Relaxed structures: P63/mmc InGaO3(0001) on P42/mnm MgF2(101)

8 cells of InGaO3(0001) on 3 of MgF2(101), with [01-10] along [10-1]; the film is strained by +3.6% and −4.5% in the plane and +0.5% along its normal. The learned potential PET-MAD placed the film on the substrate, for up to three pairs of terminations. DFT then relaxed up to 6 Å on each side of the interface, with the rest of the substrate held and the rest of the film rigid, and the same atoms of each slab alone.

The strained slab of P63/mmc InGaO3(0001) alone (24 Ga, 24 In and 72 O atoms), relaxed in r2SCAN+rVV10:
120
Lattice="0 5.495 0 -13.759 0 0 0 0 33.6" pbc="T T F"
O -12.985 2.359 7.234
O -9.546 2.359 7.235
O -6.106 2.359 7.235
O -2.666 2.359 7.234
Ga -11.266 2.396 7.87
Ga -7.826 2.396 7.869
Ga -4.386 2.396 7.87
Ga -0.946 2.396 7.869
O -11.265 2.737 9.649
O -7.825 2.737 9.649
O -4.386 2.737 9.65
O -0.946 2.737 9.649
O -12.984 0.071 9.712
O -9.545 0.071 9.713
O -6.105 0.071 9.712
O -2.665 0.071 9.713
In -11.265 4.671 10.684
In -7.825 4.671 10.684
In -4.385 4.671 10.684
In -0.945 4.671 10.684
In -12.985 1.843 10.852
In -9.545 1.843 10.852
In -6.105 1.843 10.852
In -2.665 1.843 10.852
O -12.985 3.733 11.795
O -9.545 3.733 11.795
O -6.105 3.733 11.795
O -2.665 3.733 11.795
O -11.265 1.005 11.856
O -7.825 1.004 11.856
O -4.385 1.005 11.856
O -0.946 1.004 11.856
Ga -11.265 0.911 13.78
Ga -7.825 0.911 13.78
Ga -4.386 0.911 13.78
Ga -0.946 0.911 13.78
O -12.985 1.768 13.78
O -9.545 1.768 13.78
O -6.105 1.768 13.78
O -2.666 1.768 13.78
Ga -12.985 3.659 13.78
Ga -9.545 3.659 13.78
Ga -6.106 3.659 13.78
Ga -2.666 3.659 13.78
O -11.265 4.515 13.78
O -7.825 4.515 13.78
O -4.385 4.515 13.78
O -0.946 4.515 13.78
O -11.267 0.975 15.738
O -7.827 0.975 15.738
O -4.387 0.975 15.738
O -0.947 0.975 15.738
O -12.986 3.722 15.738
O -9.547 3.722 15.738
O -6.107 3.722 15.738
O -2.667 3.722 15.738
In -12.986 1.86 16.801
In -9.547 1.86 16.801
In -6.107 1.86 16.801
In -2.667 1.86 16.801
In -11.267 4.608 16.801
In -7.827 4.608 16.801
In -4.387 4.608 16.801
In -0.947 4.608 16.801
O -11.267 2.746 17.865
O -7.827 2.746 17.865
O -4.387 2.746 17.865
O -0.947 2.746 17.865
O -12.986 5.494 17.865
O -9.547 5.494 17.865
O -6.107 5.494 17.865
O -2.667 5.494 17.865
Ga -12.985 0.062 19.822
Ga -9.545 0.062 19.822
Ga -6.106 0.062 19.822
Ga -2.666 0.062 19.822
O -12.985 1.953 19.822
O -9.545 1.953 19.822
O -6.106 1.953 19.822
O -2.666 1.953 19.822
Ga -11.265 2.81 19.822
Ga -7.825 2.81 19.822
Ga -4.386 2.81 19.822
Ga -0.946 2.81 19.822
O -11.265 4.701 19.822
O -7.825 4.701 19.822
O -4.386 4.701 19.822
O -0.946 4.701 19.822
O -12.984 5.469 21.747
O -9.544 5.469 21.747
O -6.105 5.469 21.747
O -2.665 5.469 21.747
O -11.265 2.747 21.807
O -7.825 2.747 21.807
O -4.385 2.747 21.807
O -0.946 2.747 21.807
In -11.264 4.634 22.757
In -7.824 4.634 22.757
In -4.385 4.634 22.757
In -0.945 4.634 22.757
In -12.984 1.805 22.914
In -9.544 1.805 22.914
In -6.105 1.805 22.914
In -2.665 1.805 22.914
O -11.264 0.916 23.88
O -7.824 0.916 23.88
O -4.384 0.916 23.88
O -0.945 0.916 23.88
O -12.984 3.736 23.954
O -9.544 3.736 23.954
O -6.104 3.736 23.954
O -2.664 3.736 23.954
Ga -12.986 4.02 25.751
Ga -9.546 4.02 25.751
Ga -6.107 4.02 25.751
Ga -2.667 4.02 25.751
O -11.266 4.062 26.391
O -7.826 4.062 26.391
O -4.386 4.062 26.391
O -0.947 4.062 26.391
